Relaxed structures: amorphous SiO2/HfO2 with an oxide layer of 75% Cs and 25% Sm

Each slab has the added oxide between SiO2 below and HfO2 above. Learned potentials melted, quenched and relaxed it. DFT then relaxed only its middle, for up to 12 steps.

A slab (Cs6Hf24O102Si24Sm2), relaxed in r2SCAN:
158
Lattice="10.5 0 0 0 10.5 0 0 0 30" pbc="T T F"
O 4.816 9.271 5.105
O 5.303 1.534 5.231
O 2.946 6.941 5.328
O 7.318 10.379 5.316
O 1.127 8.597 5.419
O 5.71 4.229 5.532
Si 5.718 0.02 5.679
O 1.994 0.681 5.749
O 5.503 6.865 5.813
Si 4.252 7.87 5.821
O 0.053 6.23 5.895
O 7.854 5.862 6.031
Si 1.434 7.113 6.014
O 9.991 10.393 6.022
Si 5.011 2.874 6.113
O 3.381 3.003 6.079
O 0.699 2.908 6.189
Si 1.025 9.971 6.248
Si 8.499 0.38 6.328
O 8.59 2.023 6.306
Si 6.28 5.552 6.32
Si 2.096 2.129 6.505
Si 9.253 5.872 6.863
Si 9.8 2.844 7.036
O 5.594 0.103 7.302
O 3.852 8.416 7.288
O 9.397 4.352 7.402
O 1.685 7.072 7.634
O 5.571 2.79 7.658
O 1.512 9.627 7.778
O 8.112 10.235 7.771
O 6.005 5.307 7.921
O 2.183 1.842 8.109
O 9.069 6.907 8.127
Si 2.499 8.381 8.169
O 10.091 1.973 8.372
Si 6.66 10.375 8.484
Si 5.738 3.947 8.797
O 6.183 9.03 9.242
Si 0.997 1.838 9.254
O 6.681 1.03 9.618
O 4.39 3.814 9.682
Si 9.089 6.993 9.742
O 2.984 8.432 9.687
O 6.983 3.873 9.861
O 10.441 7.822 10.155
O 0.931 0.571 10.274
O 1.26 3.076 10.271
O 9.391 5.495 10.293
O 8.95 0.266 10.636
O 4.055 6.121 10.573
O 7.731 7.557 10.563
Si 6.455 8.602 10.77
Si 3.54 7.587 10.934
Si 7.485 0.775 11.015
Si 4.176 4.599 11.079
Si 10.35 0.275 11.491
Si 7.006 3.739 11.484
O 4.984 8.218 11.454
Si 0.551 7.838 11.678
O 6.812 9.922 11.689
O 7.209 2.148 11.863
Si 1.516 3.333 11.879
O 2.868 4.283 11.908
Si 9.608 5.245 11.881
O 2.183 7.518 11.87
O 5.524 4.266 11.986
O 0.334 9.346 12.158
O 0.237 4.228 12.332
O 8.121 4.632 12.286
O 10.139 6.707 12.476
O 10.071 1.242 12.697
O 1.867 2.185 12.891
Cs 4.291 0.847 13.021
Hf 0.709 1.209 14.505
O 2.486 0.628 15.035
O 10.153 10.103 15.082
Cs 6.444 4.251 15.231
Cs 2.414 8.176 15.254
O 0.181 2.757 15.59
Cs 6.545 9.706 15.668
O 5.372 2.02 16.727
Cs 10.131 5.841 16.801
O 8.082 3.175 16.993
Hf 9.833 9.667 17.009
O 4.083 9.311 17.07
Sm 3.338 0.964 17.194
O 8.412 8.182 17.268
O 8.5 0.748 17.433
Hf 9.903 2.308 17.374
O 0.678 0.675 17.52
O 0.857 8.467 17.513
Cs 3.678 4.995 17.878
Hf 6.832 2.029 18.098
O 2.508 2.638 18.56
O 5.772 0.183 18.76
O 10.078 3.694 18.758
O 6.104 7.547 18.949
O 6.181 3.778 19.05
Hf 4.608 8.925 19.002
O 2.898 7.769 19.193
O 9.67 9.4 19.222
Hf 8 7.976 19.254
Hf 1.364 9.336 19.333
O 3.013 0.078 19.351
O 8.328 6.111 19.836
O 7.796 1.36 20.095
O 1.023 5.825 20.22
Hf 2.323 1.982 20.34
O 0.676 0.64 20.39
Hf 6.455 5.117 20.428
Hf 9.935 4.613 20.485
O 4.461 5.773 20.597
Hf 9.243 0.188 20.706
Sm 5.636 0.793 20.895
Hf 2.636 6.708 20.877
O 4.203 2.474 21
O 7.952 9.049 21.017
O 4.598 9.056 21.043
O 0.91 3.309 21.106
O 7.98 3.921 21.124
O 1.203 8.41 21.077
O 2.704 4.898 22.692
O 6.199 4.895 22.694
O 9.699 4.894 22.694
O 2.702 10.149 22.684
O 6.198 10.145 22.685
O 9.702 10.144 22.69
O 2.696 2.372 22.886
O 6.198 2.371 22.886
O 9.702 2.367 22.885
O 2.698 7.623 22.889
O 6.2 7.617 22.884
O 9.699 7.619 22.881
Hf 0.949 3.483 23.178
Hf 4.448 3.485 23.179
Hf 7.951 3.484 23.176
Hf 0.948 8.735 23.171
Hf 4.451 8.732 23.172
Hf 7.949 8.733 23.171
Hf 2.699 0.895 24.271
Hf 6.197 0.897 24.269
Hf 9.7 0.898 24.272
Hf 2.699 6.148 24.276
Hf 6.2 6.146 24.276
Hf 9.7 6.151 24.273
O 0.956 4.855 24.648
O 7.951 4.854 24.649
O 0.957 10.102 24.644
O 4.451 10.102 24.643
O 7.942 10.105 24.641
O 0.947 2.042 24.704
O 4.445 2.042 24.7
O 7.951 2.045 24.696
O 4.45 4.852 24.653
O 0.945 7.295 24.698
O 4.451 7.292 24.697
O 7.95 7.296 24.697

A slab (Cs6Hf24O102Si24Sm2), relaxed in r2SCAN:
158
Lattice="10.5 0 0 0 10.5 0 0 0 30" pbc="T T F"
O 3.835 1.949 5.118
O 5.42 7.312 5.117
O 4.566 9.791 5.2
O 7.179 9.641 5.278
O 4.214 4.76 5.365
O 2.009 0.063 5.551
O 0.617 8.298 5.608
O 9.753 10.49 5.61
O 0.619 5.64 5.744
O 2.869 7.014 5.656
Si 5.799 8.831 5.683
Si 3.579 0.453 5.761
Si 4.319 6.324 5.86
O 7.817 1.751 5.967
Si 3.627 3.347 5.964
Si 8.202 0.136 6.09
O 2.006 3.444 6.142
Si 0.658 9.84 6.106
Si 1.352 7.005 6.204
O 9.778 3.491 6.252
Si 0.667 4.243 6.574
Si 8.435 2.931 6.952
O 3.978 0.544 7.339
O 5.976 8.555 7.276
O 4.425 3.103 7.36
O 7.401 4.099 7.475
O 4.625 6.351 7.463
O 0.725 9.852 7.715
O 8.092 10.269 7.685
O 1.272 7.04 7.838
Si 4.677 1.736 8.198
O 0.771 4.534 8.173
O 8.822 2.155 8.319
Si 5.634 7.336 8.289
O 6.238 1.427 8.522
Si 7.788 0.97 8.733
O 6.863 6.361 8.739
Si 7.375 4.83 8.971
Si 1.128 5.935 8.979
Si 1.177 9.924 9.267
O 2.378 8.86 9.541
O 4.774 7.799 9.57
O 1.532 0.938 9.726
O 4.088 1.943 9.665
O 8.758 5.248 9.693
O 2.556 5.956 9.886
O 7.951 0.123 10.084
O 6.736 3.806 10.068
O 0.209 6.592 10.128
O 10.409 9.481 10.143
Si 3.33 7.8 10.32
O 1.486 3.513 10.576
O 8.455 7.952 10.62
Si 9.192 6.474 10.672
Si 8.931 9.517 10.763
Si 1.488 1.932 11.033
Si 4.188 2.537 11.16
O 3.923 4.142 11.187
Si 2.395 4.744 11.213
Si 7.003 3.222 11.614
O 8.248 2.219 11.781
O 0.248 1.536 11.948
O 2.917 1.787 11.868
O 5.628 2.333 11.876
O 3.384 7.877 11.855
O 9.167 6.038 12.212
O 8.997 10.105 12.266
O 1.878 5.363 12.52
O 7.12 4.48 12.615
Si 9.286 1.239 12.661
Si 8.119 5.573 13.405
Cs 0.931 7.826 13.437
Cs 5.916 9.645 13.613
Cs 4.471 5.81 13.721
O 7.249 6.778 14.015
O 9.212 1.339 14.2
O 8.844 4.986 14.704
O 5.565 5.866 16.228
Hf 7.488 5.896 16.158
O 4.865 9.273 16.279
Cs 9.083 9.705 16.344
Cs 9.952 2.886 16.47
O 6.861 0.847 17.286
O 7.788 4.448 17.402
O 7.633 7.414 17.406
Hf 5.095 0.132 17.621
O 3.481 1.307 17.746
Sm 5.226 7.492 17.667
Cs 2.855 4.213 17.824
O 3.737 9.441 19.038
O 1.082 2.214 19.085
O 3.769 6.559 19.058
O 6.194 9.408 19.114
O 1.046 6.567 19.173
O 8.895 9.466 19.246
O 6.127 2.784 19.272
O 1.17 9.583 19.256
Hf 2.382 0.726 19.358
Hf 7.467 4.383 19.367
O 6.293 6.207 19.363
Sm 7.709 0.977 19.468
O 8.91 3.049 19.721
Hf 7.842 7.776 19.708
Hf 2.417 7.921 19.718
O 8.817 5.889 19.771
O 3.97 1 20.602
O 3.92 4.322 20.736
Hf 0.059 2.498 20.793
Hf 4.907 6.07 20.85
Hf 0.003 6.203 20.809
Hf 10.284 9.633 20.828
Hf 5.062 2.721 20.933
Hf 5.075 9.595 20.864
O 9.325 0.858 21.049
O 3.898 7.908 21.198
O 9.239 7.891 21.166
O 1.341 0.828 21.293
O 6.382 0.803 21.309
O 0.79 4.37 21.27
O 6.473 4.412 21.318
O 6.495 7.991 21.278
O 1.24 7.902 21.366
O 0.05 2.623 22.979
O 5.295 2.639 22.978
O 0.053 6.126 22.98
O 5.298 6.128 22.978
O 0.046 9.631 22.973
O 5.297 9.626 22.971
O 2.574 2.632 23.177
O 7.823 2.632 23.172
O 2.577 6.13 23.173
O 7.829 6.126 23.167
O 2.574 9.631 23.166
O 7.82 9.628 23.177
Hf 1.458 0.88 23.459
Hf 6.711 0.88 23.459
Hf 1.461 4.381 23.465
Hf 6.707 4.381 23.462
Hf 1.461 7.881 23.457
Hf 6.71 7.875 23.459
Hf 4.045 2.632 24.563
Hf 9.295 2.627 24.561
Hf 4.046 6.131 24.563
Hf 9.294 6.126 24.56
Hf 4.044 9.63 24.554
Hf 9.297 9.627 24.558
O 0.088 0.875 24.933
O 5.337 0.882 24.926
O 0.087 4.376 24.935
O 5.338 4.383 24.937
O 0.088 7.882 24.927
O 5.338 7.881 24.93
O 2.897 0.879 24.985
O 8.148 0.881 24.986
O 2.897 4.384 24.994
O 8.147 4.381 24.989
O 2.897 7.884 24.984
O 8.148 7.873 24.986

A slab (Cs6Hf24O102Si24Sm2), relaxed in r2SCAN:
158
Lattice="10.5 0 0 0 10.5 0 0 0 30" pbc="T T F"
O 3.696 0.195 5.176
O 1.957 2.213 5.213
O 0.95 10.071 5.263
O 6.264 9.827 5.376
O 7.103 7.134 5.549
Si 2.177 0.62 5.636
O 6.562 4.452 5.644
O 9.173 5.46 5.64
O 8.821 9.131 5.559
O 1.336 4.87 5.73
O 0.394 7.495 5.891
Si 5.102 0.3 6.032
O 3.919 3.954 5.988
Si 7.304 8.705 6.004
Si 10.387 9.056 6.047
Si 2.313 3.588 6.08
Si 7.601 5.665 6.086
O 5.554 1.892 6.152
Si 0.138 5.901 6.24
Si 5.445 3.518 6.446
O 2.238 0.575 7.244
O 4.855 10.169 7.516
O 2.057 3.175 7.627
O 6.982 8.707 7.617
O 10.259 9.547 7.589
O 7.612 5.646 7.709
O 0.058 5.784 7.855
O 5.776 3.847 8.036
Si 1.889 1.726 8.312
O 4.657 7.613 8.422
Si 5.565 8.991 8.382
O 3.011 5.585 8.543
O 0.335 1.472 8.708
Si 6.919 4.729 8.84
Si 1.399 5.853 8.869
Si 10.296 10.442 8.918
Si 4.313 6.293 9.308
O 1.465 7.42 9.269
O 8.851 10.177 9.62
O 2.799 1.882 9.653
O 7.961 3.906 9.733
O 5.796 5.635 9.65
O 5.468 9.567 9.901
O 0.894 9.847 9.983
O 0.912 4.91 10.059
Si 0.882 8.299 10.454
O 9.809 7.912 10.696
O 3.719 6.573 10.799
Si 8.727 9.095 10.838
O 7.323 8.328 10.996
Si 3.158 2.269 11.241
Si 8.223 3.38 11.258
O 8.155 1.78 11.409
O 4.449 3.333 11.374
Si 5.963 9.172 11.383
Si 0.752 4.373 11.559
O 1.803 3.172 11.78
O 9.692 3.877 11.757
O 1.597 8.149 11.865
O 3.307 1.008 12.141
O 7.046 4.004 12.161
O 8.924 9.938 12.222
Si 4.265 6.76 12.309
O 5.094 8.172 12.31
O 6.397 10.46 12.259
Si 7.848 0.662 12.567
Si 5.432 3.872 12.579
O 0.932 5.601 12.609
O 5.145 5.5 12.794
Si 1.466 7.09 13.132
Cs 0.952 0.562 13.203
O 3.075 6.856 13.409
Cs 8.246 6.699 13.539
O 5.366 3.062 13.94
O 8.05 1.173 14.043
O 0.58 7.641 14.283
Cs 3.992 0.422 15.539
Sm 7.104 2.674 15.491
O 7.171 4.858 15.678
Cs 3.809 4.969 15.852
Cs 0.208 4.997 16.092
Cs 10.026 10.062 16.312
O 5.519 2.546 17.018
O 2.249 2.142 17.076
O 8.628 2.188 17.149
O 8.697 6.758 17.165
O 5.701 7.253 17.173
Hf 7.071 5.806 17.34
O 2.016 6.931 17.365
O 0.236 1.141 18.794
O 7.27 4.227 18.782
O 3.744 9.249 18.823
Hf 2.031 2.363 18.895
Hf 5.468 2.788 18.895
O 0.255 3.72 18.946
O 3.669 3.993 18.921
Hf 5.513 8.134 18.919
O 7.243 9.343 18.901
Hf 9.073 2.347 19.011
Hf 2.235 7.728 19.003
O 0.479 8.901 18.98
Sm 9.011 7.825 19.074
O 4.126 1.429 19.433
O 6.869 6.699 19.536
O 6.975 1.617 19.585
O 4.144 6.799 19.666
O 1.726 6.117 20.184
O 9.246 6.077 20.395
Hf 0.329 10.331 20.427
O 1.97 0.953 20.548
Hf 3.589 5.087 20.539
O 9.122 0.939 20.59
Hf 0.28 4.806 20.602
Hf 7.431 5.104 20.617
Hf 3.634 10.335 20.575
Hf 7.396 10.416 20.607
O 8.935 3.642 20.931
O 5.52 4.17 20.894
O 5.514 9.365 20.923
O 2.043 3.709 21.003
O 2.102 8.972 20.985
O 8.981 9.032 21.002
O 0.266 1.927 22.578
O 3.763 1.927 22.577
O 7.268 1.928 22.578
O 0.268 7.176 22.576
O 3.771 7.178 22.578
O 7.272 7.178 22.574
O 0.271 4.455 22.776
O 3.772 4.455 22.777
O 7.273 4.456 22.774
O 0.271 9.705 22.772
O 3.771 9.706 22.772
O 7.269 9.705 22.769
Hf 2.02 3.343 23.063
Hf 5.523 3.345 23.062
Hf 9.021 3.343 23.064
Hf 2.021 8.594 23.059
Hf 5.52 8.594 23.057
Hf 9.02 8.593 23.057
Hf 0.269 0.68 24.162
Hf 3.769 0.681 24.162
Hf 7.269 0.678 24.161
Hf 0.271 5.929 24.164
Hf 3.772 5.929 24.164
Hf 7.273 5.932 24.162
O 2.018 1.975 24.536
O 5.517 1.976 24.534
O 9.019 1.976 24.538
O 2.021 7.224 24.532
O 5.523 7.226 24.531
O 9.02 7.228 24.535
O 2.02 4.783 24.591
O 5.524 4.785 24.588
O 9.021 4.786 24.588
O 2.019 10.034 24.584
O 5.52 10.034 24.585
O 9.018 10.035 24.581

A slab (Cs6Hf24O102Si24Sm2), relaxed in r2SCAN:
158
Lattice="10.5 0 0 0 10.5 0 0 0 30" pbc="T T F"
O 8.274 3.358 5.117
O 6.327 1.685 5.198
O 5.627 4.313 5.432
O 10.084 5.055 5.526
O 4.597 10.316 5.558
O 1.891 0.118 5.657
Si 6.782 3.162 5.689
O 0.167 2.249 5.831
Si 9.652 3.538 5.973
O 1.067 7.062 5.979
O 9.02 7.674 5.998
O 9.786 10.264 5.958
Si 5.993 0.391 6.126
O 7.184 9.766 6.061
O 3.271 8.268 6.198
O 3.303 5.57 6.274
Si 10.114 6.482 6.337
Si 3.222 9.884 6.279
Si 0.534 0.724 6.361
Si 8.67 9.215 6.489
Si 4.653 4.762 6.698
Si 2.508 6.942 6.691
O 6.888 3.154 7.317
O 4.352 3.371 7.535
O 5.704 0.952 7.65
O 9.363 3.619 7.556
O 5.41 5.811 7.664
O 3.261 10.345 7.831
O 9.987 6.098 7.928
O 0.81 0.624 7.99
Si 5.638 2.513 8.123
O 8.748 9.251 8.11
O 2.224 7.022 8.283
Si 9.175 4.836 8.595
O 6.569 7.898 8.608
Si 2.168 0.381 8.88
O 7.698 5.417 8.859
Si 6.348 6.304 8.864
Si 7.627 8.969 9.27
O 2.608 1.751 9.602
O 5.852 2.289 9.745
O 6.841 10.297 9.759
Si 2.162 7.132 9.86
O 1.788 9.703 9.94
O 9.747 4.351 10.005
O 5.731 6.106 10.311
O 0.935 6.301 10.404
O 8.391 8.408 10.584
Si 6.049 0.886 10.659
O 3.226 7.608 10.834
O 1.584 3.791 10.931
Si 2.024 2.263 11.036
Si 0.404 4.885 10.994
O 4.607 0.314 11.141
O 0.822 1.166 11.381
Si 1.296 10.074 11.471
O 0.198 8.984 11.799
Si 9.112 8.654 12.04
O 6.84 1.163 12.064
Cs 7.122 4.281 12.126
Sm 5.154 7.426 12.057
O 3.109 2.135 12.208
O 10.3 5.002 12.437
O 2.537 10.061 12.5
Si 3.806 0.659 12.569
O 8.946 7.255 12.804
O 8.627 9.979 12.818
O 6.224 9.145 13.057
Si 7.086 10.468 13.272
O 5.161 6.055 13.557
Si 9.874 6.119 13.642
O 4.505 0.699 13.944
Cs 9.9 2.319 14.023
O 0.667 6.763 14.255
O 8.896 5.253 14.547
O 7.286 0.646 14.727
Cs 4.806 3.393 15.128
Cs 2.653 8.544 15.209
Cs 6.917 7.121 15.577
O 9.637 0.697 16.417
Hf 7.659 0.776 16.747
Cs 0.122 5.766 16.784
O 6.855 2.545 17.075
O 0.461 8.945 17.18
O 7.142 9.538 17.517
Si 0.018 10.453 17.576
O 1.018 1.103 18.198
O 8.481 1.647 18.788
O 1.925 4.09 18.902
O 8.567 4.395 18.944
O 5.219 7.071 18.897
O 8.728 7.319 18.945
O 9.537 9.974 18.86
O 5.14 1.807 18.978
O 5.196 4.349 18.96
O 1.853 6.926 18.952
Hf 6.918 2.979 19.123
Sm 10.382 2.964 19.075
Hf 6.844 8.324 19.148
O 5.045 9.535 19.134
O 1.899 9.398 19.238
Hf 0.125 8.203 19.283
Hf 3.626 3.132 19.384
Hf 3.506 8.174 19.551
Hf 5.163 0.448 20.511
Hf 8.71 0.453 20.526
O 3.233 1.52 20.543
Hf 1.72 5.545 20.516
Hf 5.333 5.666 20.538
Hf 8.69 5.703 20.49
Hf 1.611 0.302 20.591
O 10.462 1.495 20.742
O 6.944 1.559 20.723
O 0.018 6.704 20.68
O 6.981 6.82 20.717
O 7.118 9.514 20.784
O 3.522 6.71 20.894
O 3.545 4.21 21.016
O 0.038 4.263 20.952
O 6.946 4.273 20.959
O 10.483 9.393 21.033
O 3.515 9.514 21.105
O 1.747 0.132 22.656
O 5.248 0.136 22.658
O 8.739 0.137 22.657
O 1.747 5.383 22.661
O 5.249 5.388 22.662
O 8.74 5.388 22.663
O 1.751 2.857 22.852
O 5.252 2.859 22.857
O 8.75 2.861 22.855
O 1.75 8.106 22.854
O 5.25 8.109 22.858
O 8.749 8.109 22.855
Hf 0.001 3.972 23.143
Hf 3.501 3.973 23.143
Hf 7 3.977 23.146
Hf 0 9.221 23.139
Hf 3.502 9.222 23.14
Hf 6.999 9.226 23.143
Hf 1.75 1.385 24.239
Hf 5.251 1.386 24.243
Hf 8.749 1.387 24.242
Hf 1.75 6.636 24.244
Hf 5.251 6.637 24.247
Hf 8.748 6.638 24.247
O 3.499 0.091 24.612
O 6.998 0.093 24.619
O 10.498 0.091 24.609
O 3.5 5.341 24.617
O 6.998 5.344 24.625
O 10.499 5.342 24.614
O 0.002 2.532 24.668
O 3.5 2.532 24.669
O 7.001 2.534 24.67
O 0.001 7.784 24.669
O 3.499 7.784 24.671
O 7.001 7.785 24.672

A slab (Cs6Hf24O102Si24Sm2), relaxed in r2SCAN:
158
Lattice="10.5 0 0 0 10.5 0 0 0 31" pbc="T T F"
O 10.432 10.447 5.447
O 2.629 0.649 5.548
O 0.204 5.222 5.545
O 7.85 9.579 5.57
O 0.784 2.546 5.725
O 2.8 4.302 5.664
O 8.093 5.905 5.736
O 5.471 4.987 5.776
O 6.049 7.687 5.929
O 9.876 7.841 5.898
O 5.212 10.276 5.944
Si 1.084 0.961 6.028
Si 1.238 4.073 6.126
Si 9.383 9.387 6.14
Si 6.55 6.152 6.243
Si 9.622 6.257 6.245
O 4.524 2.376 6.26
Si 6.425 9.243 6.328
Si 4.026 0.804 6.416
Si 4.257 4.004 6.359
O 1.032 0.646 7.616
O 1.184 4.244 7.738
O 9.28 9.691 7.745
O 6.723 6.075 7.837
O 3.598 0.367 7.949
O 4.113 4.438 7.917
O 9.85 6.064 7.864
O 6.734 9.429 7.93
Si 2.177 0.593 8.738
Si 8.024 10.09 8.693
O 7.815 1.216 8.784
Si 0.467 5.274 8.758
O 5.628 2.714 9.063
Si 6.315 6.488 9.334
Si 4.707 4.014 9.357
O 1.604 6.232 9.434
O 2.263 1.888 9.642
O 5.327 7.743 9.711
O 1.75 9.831 9.661
Si 6.933 2.115 9.814
O 10.413 4.384 10.003
O 5.593 5.195 9.972
O 7.684 6.681 10.179
O 8.083 9.495 10.181
O 7.813 3.323 10.494
O 3.636 3.772 10.539
O 6.413 1.192 11.016
Si 2.825 2.461 11.041
Si 1.89 6.649 10.989
Si 1.215 9.532 11.162
O 3.437 6.946 11.337
O 1.016 7.941 11.304
Si 4.769 7.893 11.261
Si 0.469 4.149 11.515
O 10.209 10.063 11.512
Si 8.702 9.511 11.675
O 1.485 2.936 11.819
Si 7.504 6.811 11.784
O 4.517 9.361 11.834
O 3.722 1.539 11.959
Si 8.094 3.754 12.037
O 1.27 5.488 11.961
O 5.972 7.218 12.171
O 2.174 10.172 12.215
O 8.522 7.987 12.277
O 9.681 3.74 12.405
O 7.712 5.309 12.398
Si 6.752 1.135 12.605
O 7.995 0.056 12.695
Si 3.78 0.053 12.788
O 7.329 2.665 12.979
O 5.481 0.645 13.439
Cs 0.408 1.081 14.252
O 3.317 10.406 14.316
Cs 5.858 5.029 14.736
Cs 0.254 4.476 15.809
Sm 4.344 1.194 15.875
O 6.043 2.533 16.102
O 2.717 2.536 16.524
O 9.854 0.883 16.782
Cs 7.53 9.232 16.898
O 9.294 6.584 16.981
Cs 1.057 9.028 17.129
Cs 3.473 5.884 17.314
O 6.572 5.157 17.449
O 8.619 3.62 17.701
Hf 6.486 3.186 17.898
O 4.166 0.756 18.039
O 5.102 7.943 18.056
Hf 9.479 1.904 18.318
Hf 8.321 5.658 18.287
Hf 2.782 2.405 18.515
O 4.571 3.488 18.531
O 0.761 2.952 18.631
O 7.464 1.482 18.741
O 1.701 7.217 19.027
O 2.088 0.516 19.494
O 7.579 7.2 19.464
O 9.578 0.008 19.685
Hf 5.601 7.752 19.809
O 6.053 9.899 19.813
Hf 4.183 0.155 19.938
O 2.629 3.983 19.927
O 9.48 5.059 20.024
O 6.583 3.905 20.064
O 4.326 6.121 20.336
Hf 7.668 0.361 20.508
O 9.56 2.452 20.535
Hf 0.689 3.912 20.549
O 3.88 8.783 20.616
O 4.239 1.97 20.669
Hf 4.594 3.998 20.651
Hf 2.505 7.272 20.682
Hf 0.645 0.351 20.867
Hf 8.087 3.594 21.334
Sm 9.02 7.243 21.252
O 1.336 5.714 21.412
O 1.218 8.978 21.408
O 1.395 2.142 21.464
O 7.775 9.154 21.621
O 7.306 1.77 21.786
O 7.733 5.584 21.867
O 5.213 4.201 22.809
O 10.459 3.954 22.908
O 5.336 7.438 22.889
O 0.063 0.288 23.022
O 0.027 7.3 23.113
O 2.568 7.367 23.142
O 5.38 0.401 23.199
O 2.646 3.905 23.201
O 2.585 0.249 23.287
Hf 1.745 2.113 23.429
Hf 1.539 5.567 23.447
Hf 6.572 9.062 23.435
O 7.84 3.606 23.491
Hf 1.457 9.063 23.511
Hf 6.781 5.432 23.618
O 7.816 7.457 23.662
O 7.891 10.473 24.087
Hf 6.693 1.911 24.577
Hf 4.056 7.34 24.556
Hf 9.419 3.791 24.675
Hf 4.175 4.041 24.71
Hf 9.478 7.133 24.713
Hf 4.107 0.154 24.808
Hf 9.652 0.454 24.808
O 3.332 2.118 24.879
O 0.416 2.117 24.954
O 0.225 5.543 25.017
O 2.912 5.658 25.045
O 5.404 5.87 24.992
O 5.351 8.877 25.004
O 8.285 5.483 25.136
O 2.801 9 25.118
O 10.324 9.028 25.161
O 8.503 2.063 25.517
O 5.864 3.396 25.496
O 5.633 0.844 25.816

A slab (Cs6Hf24O102Si24Sm2), relaxed in r2SCAN:
158
Lattice="10.5 0 0 0 10.5 0 0 0 30" pbc="T T F"
O 8.019 7.15 5.098
O 6.321 9.27 5.204
O 5.318 6.712 5.35
O 4.869 4.063 5.491
O 8.17 0.663 5.554
O 5.598 1.404 5.726
O 0.346 6.641 5.746
Si 6.573 7.713 5.676
O 3.066 2.214 5.904
Si 6.651 0.181 5.99
O 2.818 5.676 5.997
O 0.367 1.914 6.142
Si 4.449 5.534 6.091
Si 9.285 6.987 6.137
Si 4.62 2.615 6.223
O 8.524 3.012 6.323
Si 9.27 1.555 6.419
O 1.88 10.378 6.469
Si 1.857 1.486 6.701
Si 1.638 6.504 6.747
O 9.398 8.479 6.789
O 8.886 5.684 7.019
O 2.342 7.92 7.067
O 6.735 7.722 7.296
Si 8.494 4.187 7.436
O 6.513 10.289 7.589
O 9.37 0.597 7.742
O 4.791 5.529 7.686
Si 1.972 9.331 7.702
O 4.869 2.918 7.825
Si 9.541 9.507 8.045
O 7.057 4.287 8.136
O 1.124 5.967 8.214
O 2.27 1.735 8.289
Si 6.81 8.898 8.406
O 9.59 3.572 8.463
Si 5.484 4.293 8.48
O 0.569 9.319 8.539
O 3.149 9.835 8.694
O 8.344 9.045 9.043
Si 2.883 0.725 9.434
O 5.801 8.761 9.611
Si 1.045 6.238 9.846
O 4.318 1.046 10.109
Si 9.678 3.864 10.091
O 5.216 4.433 10.053
O 10.146 5.454 10.281
O 1.183 7.806 10.441
O 1.857 0.086 10.558
O 2.266 5.478 10.579
O 0.347 2.935 10.765
O 8.255 3.44 10.77
Si 5.306 8.42 11.14
O 3.67 8.63 11.12
Si 2.122 9.008 11.12
O 5.54 6.802 11.181
O 2.993 2.724 11.296
Si 5.331 5.263 11.454
Si 4.313 1.762 11.561
O 5.8 2.329 11.812
Si 1.493 2.873 11.909
Si 7.232 3.203 12.091
Cs 8.755 10.428 12.076
Si 2.492 5.47 12.215
O 6.611 4.714 12.293
O 6.093 9.133 12.293
O 4.05 5.013 12.419
O 1.68 9.476 12.661
O 3.753 0.829 12.809
O 1.544 4.238 12.78
O 1.224 1.631 12.935
O 2.138 6.822 12.908
O 8.006 2.583 13.292
Si 2.242 0.405 13.353
Cs 7.836 6.694 14.255
Sm 1.068 7.957 14.509
O 2.209 0.12 14.906
O 9.646 9.051 15.053
Cs 5.508 9.918 15.146
Cs 9.755 2.471 15.522
O 0.672 5.973 15.518
Cs 3.323 3.597 15.65
O 2.278 8.093 16.324
O 7.643 0.394 16.946
O 7.446 8.009 16.892
Hf 9.043 9.305 16.927
Hf 1.412 6.492 17.236
Sm 2.034 10.129 17.23
O 10.462 0.317 17.527
O 3.185 5.712 17.573
O 3.125 1.479 17.74
O 10.267 7.746 17.771
Cs 7.222 4.237 18.292
Hf 7.129 0.753 18.844
Hf 6.828 7.814 18.776
O 0.735 5.091 18.856
O 5.49 6.428 18.923
O 5.688 9.595 18.882
O 5.555 1.965 19.115
O 8.434 9.52 19.067
O 8.728 1.924 19.174
O 8.284 6.601 19.444
O 1.841 7.367 19.358
Hf 10.496 1.093 19.522
Hf 3.606 2 19.53
Hf 3.64 6.168 19.467
O 1.629 10.189 19.49
O 3.397 3.98 19.648
Hf 10.198 6.655 19.649
O 1.352 2.415 20.137
O 3.769 8.186 20.675
Hf 1.544 4.336 20.772
Hf 1.852 8.846 20.84
O 6.775 8.189 20.93
Hf 5.196 9.586 20.868
O 10.365 8.198 20.961
Hf 8.547 9.172 21.041
O 6.987 0.252 21.123
O 3.672 0.514 21.105
O 10.053 0.286 21.245
O 10.484 5.501 21.305
O 2.99 5.681 21.327
O 1.609 4.395 22.949
O 1.605 9.646 22.943
O 5.115 9.648 22.945
O 8.609 9.649 22.944
O 5.105 4.397 22.951
O 8.614 4.399 22.951
O 1.613 1.675 23.132
O 5.108 1.675 23.137
O 8.611 1.675 23.137
O 1.61 6.921 23.141
O 5.11 6.923 23.139
O 8.608 6.924 23.14
Hf 3.359 0.557 23.422
Hf 6.859 0.558 23.425
Hf 10.361 0.556 23.424
Hf 3.359 5.804 23.434
Hf 6.858 5.807 23.431
Hf 10.359 5.805 23.434
Hf 1.612 3.139 24.53
Hf 5.109 3.14 24.532
Hf 8.612 3.14 24.53
Hf 1.609 8.39 24.528
Hf 5.111 8.392 24.528
Hf 8.609 8.395 24.529
O 3.355 4.431 24.907
O 6.86 4.434 24.902
O 10.364 4.433 24.908
O 3.357 9.681 24.89
O 6.861 9.687 24.9
O 10.359 9.685 24.899
O 3.359 1.987 24.957
O 6.859 1.993 24.953
O 10.363 1.99 24.95
O 3.362 7.241 24.96
O 6.858 7.244 24.957
O 10.358 7.243 24.956
